Relaxed surfaces of TiV2N3 (Immm)

Miller indices refer to the conventional cell with roughly a = 3.0 Å, b = 8.9 Å, c = 4.2 Å. A slab's termination, or an adsorbate's site, needn't be the most stable one. Unless it was free, the lattice is the bulk crystal's, which may come from another functional.

A (130) slab (15 N, 5 Ti and 10 V atoms), relaxed in r2SCAN:
30
Lattice="4.2616 0 0 -2.1308 6.2307 0 0 0 23.0324" pbc="T T F"
N 0 2.081 7.345
N 2.131 4.167 7.304
N 0 6.225 7.306
Ti 0 4.171 7.447
V 0 0.035 7.511
V 2.131 2.054 7.492
N 0 0.005 9.45
V 2.131 0.024 9.42
N 0 4.162 9.393
V 2.131 4.167 9.442
Ti 0 2.08 9.454
N 2.131 2.086 9.451
Ti 0 0 11.517
N 2.131 0 11.517
N 0 2.06 11.524
V 2.131 2.101 11.543
V 0 4.13 11.49
N 2.131 4.17 11.509
V 0 2.064 13.591
N 2.131 2.069 13.64
N 0 4.145 13.582
Ti 2.131 4.15 13.579
V 0 6.206 13.613
N 2.131 6.225 13.583
V 0 4.176 15.541
V 2.131 6.196 15.522
Ti 2.131 2.059 15.586
N 2.131 0.005 15.728
N 0 2.063 15.728
N 2.131 4.149 15.688

A (001) slab (15 N, 5 Ti and 10 V atoms), relaxed in r2SCAN with the first 6 atoms held:
30
Lattice="2.9389 0 0 0 8.8063 0 0 0 23.2231" pbc="T T F"
N 0 0 11.612
V 1.469 1.485 11.612
N 0 2.949 11.612
Ti 1.469 4.403 11.612
N 0 5.858 11.612
V 1.469 7.321 11.612
N 0 2.947 7.293
N 0 5.857 7.293
N 0 8.805 7.341
V 1.469 1.47 7.457
Ti 1.469 4.402 7.499
V 1.469 7.333 7.457
V 0 2.902 9.45
V 0 5.902 9.45
Ti 0 8.805 9.438
N 1.469 1.457 9.488
N 1.469 4.402 9.481
N 1.469 7.347 9.488
N 1.469 1.457 13.735
N 1.469 4.402 13.742
N 1.469 7.347 13.735
V 0 2.902 13.773
V 0 5.902 13.773
Ti 0 8.805 13.785
Ti 1.469 4.402 15.725
V 1.469 1.47 15.766
V 1.469 7.333 15.766
N 0 2.947 15.93
N 0 5.857 15.93
N 0 8.805 15.882

A (010) slab (18 N, 6 Ti and 12 V atoms), relaxed in r2SCAN with the first 16 atoms held:
36
Lattice="4.2616 0 0 0 5.8777 0 0 0 27.9095" pbc="T T F"
N 0 1.469 11.753
Ti 2.131 1.469 11.753
N 0 4.408 11.753
Ti 2.131 4.408 11.753
V 0 0 13.238
N 2.131 0 13.208
V 0 2.939 13.238
N 2.131 2.939 13.208
N 0 1.469 14.702
V 2.131 1.469 14.671
N 0 4.408 14.702
V 2.131 4.408 14.671
Ti 0 0 16.156
N 2.131 0 16.156
Ti 0 2.939 16.156
N 2.131 2.939 16.156
N 2.131 0.029 7.391
Ti 0 0.025 7.575
N 0 1.433 8.815
N 0 4.458 8.774
V 2.131 1.382 8.914
V 2.131 4.522 8.898
N 2.131 2.947 10.246
V 0 2.991 10.156
N 2.131 0.005 10.301
V 0 5.863 10.354
N 0 4.403 17.609
V 2.131 4.423 17.555
N 0 1.462 17.663
V 2.131 1.418 17.753
V 0 3.027 18.996
V 0 5.764 19.011
N 2.131 2.976 19.094
N 2.131 5.828 19.135
Ti 2.131 4.384 20.335
N 0 4.38 20.518
